Relaxed point defects in AlRh (Pm-3m)

Each is one defect in a periodic cell, named by the atoms that it adds and removes. Nearby atoms may have rearranged, and its site needn't be the most stable one. Unless it was free, the lattice is the bulk crystal's, which may come from another functional.

One Rh vacancy (Al32Rh31), relaxed in r2SCAN:
63
Lattice="5.9553 -5.9553 -5.9553 5.9553 5.9553 -5.9553 5.9553 5.9553 5.9553" pbc="T T T"
Al 8.935 -0.002 -8.931
Rh 7.444 -1.494 -7.439
Rh 7.444 1.489 -7.444
Rh 10.427 1.489 -7.449
Al 8.935 -0.002 -5.957
Al 8.935 2.98 -5.957
Al 11.909 2.98 -5.957
Al 6.016 -3.039 -5.894
Rh 4.472 -1.494 -4.466
Rh 7.444 -1.456 -4.466
Rh 4.466 1.489 -4.466
Rh 7.444 1.489 -4.466
Rh 10.422 1.489 -4.466
Rh 7.444 4.434 -4.466
Rh 4.472 4.472 -4.466
Rh 10.416 4.472 -4.466
Rh 13.399 4.466 -4.466
Al 2.98 -2.976 -2.976
Al 6.016 -3.039 -3.039
Al 2.98 -0.002 -2.976
Al 5.953 -0.002 -2.976
Al 8.935 -0.002 -2.976
Al 2.98 2.98 -2.976
Al 5.953 2.98 -2.976
Al 8.935 2.98 -2.976
Al 11.909 2.98 -2.976
Al 6.016 6.016 -3.039
Al 8.872 6.016 -3.039
Al 11.909 5.953 -2.976
Rh 1.489 -1.484 -1.484
Rh 4.466 -1.489 -1.489
Rh 7.444 -1.494 -1.494
Rh 4.461 1.489 -1.484
Rh 7.444 1.489 -1.489
Rh 10.427 1.489 -1.484
Rh 4.466 4.466 -1.489
Rh 7.444 4.472 -1.494
Rh 10.422 4.466 -1.489
Rh 7.444 7.444 -1.456
Rh 10.416 7.444 -1.494
Al 5.953 -0.002 -0.002
Al 8.935 -0.002 -0.002
Al 5.953 2.98 -0.002
Al 8.935 2.98 -0.002
Al 5.953 5.953 -0.002
Al 8.935 5.953 -0.002
Al 11.909 5.953 -0.002
Al 8.935 8.935 -0.002
Al 11.909 8.935 -0.002
Al 0.061 0.061 0.061
Al 2.917 0.061 0.061
Al 2.917 2.917 0.061
Rh 4.499 1.489 1.489
Rh 7.444 1.489 1.489
Rh 10.389 1.489 1.489
Rh 4.461 4.461 1.489
Rh 7.444 4.466 1.489
Rh 7.444 7.444 1.489
Al 2.917 2.917 2.917
Al 5.953 2.98 2.98
Al 5.953 5.953 2.98
Rh 7.444 7.444 4.434
Rh 4.466 4.466 4.466

One Al vacancy (Al31Rh32), relaxed in r2SCAN:
63
Lattice="5.9553 -5.9553 -5.9553 5.9553 5.9553 -5.9553 5.9553 5.9553 5.9553" pbc="T T T"
Al 8.942 0 -8.942
Rh 7.443 -1.483 -7.443
Rh 7.443 1.483 -7.443
Rh 10.423 1.487 -7.438
Al 5.955 -3.035 -5.955
Al 5.955 0 -5.955
Al 8.933 0 -5.955
Al 5.955 3.035 -5.955
Al 8.924 2.987 -5.955
Al 11.911 2.978 -5.955
Rh 4.457 -4.457 -4.457
Rh 4.468 -1.483 -4.468
Rh 7.443 -1.483 -4.468
Rh 4.468 1.483 -4.468
Rh 7.443 1.483 -4.468
Rh 10.423 1.487 -4.472
Rh 4.457 4.457 -4.457
Rh 7.453 4.457 -4.457
Rh 10.428 4.468 -4.468
Rh 13.394 4.468 -4.468
Al 2.978 -2.978 -2.978
Al 5.955 -2.987 -2.987
Al 2.968 0 -2.968
Al 5.955 0 -2.978
Al 8.942 0 -2.968
Al 2.978 2.978 -2.978
Al 5.955 2.987 -2.987
Al 8.933 2.978 -2.978
Al 11.911 2.968 -2.968
Al 5.955 5.955 -3.035
Al 8.924 5.955 -2.987
Al 11.911 5.955 -2.978
Rh 1.498 -1.498 -1.498
Rh 4.472 -1.487 -1.487
Rh 7.438 -1.487 -1.487
Rh 1.498 1.498 -1.498
Rh 4.472 1.487 -1.487
Rh 7.438 1.487 -1.487
Rh 10.413 1.498 -1.498
Rh 4.468 4.468 -1.483
Rh 7.443 4.468 -1.483
Rh 10.423 4.472 -1.487
Rh 7.443 7.443 -1.483
Rh 10.423 7.438 -1.487
Al 2.92 0 0
Al 5.955 0 0
Al 8.991 0 0
Al 2.968 2.968 0
Al 5.955 2.978 0
Al 8.942 2.968 0
Al 5.955 5.955 0
Al 8.933 5.955 0
Al 8.942 8.942 0
Rh 1.498 1.498 1.498
Rh 4.472 1.487 1.487
Rh 7.438 1.487 1.487
Rh 4.468 4.468 1.483
Rh 7.443 4.468 1.483
Rh 7.443 7.443 1.483
Al 2.978 2.978 2.978
Al 5.955 2.987 2.987
Al 5.955 5.955 3.035
Rh 4.457 4.457 4.457
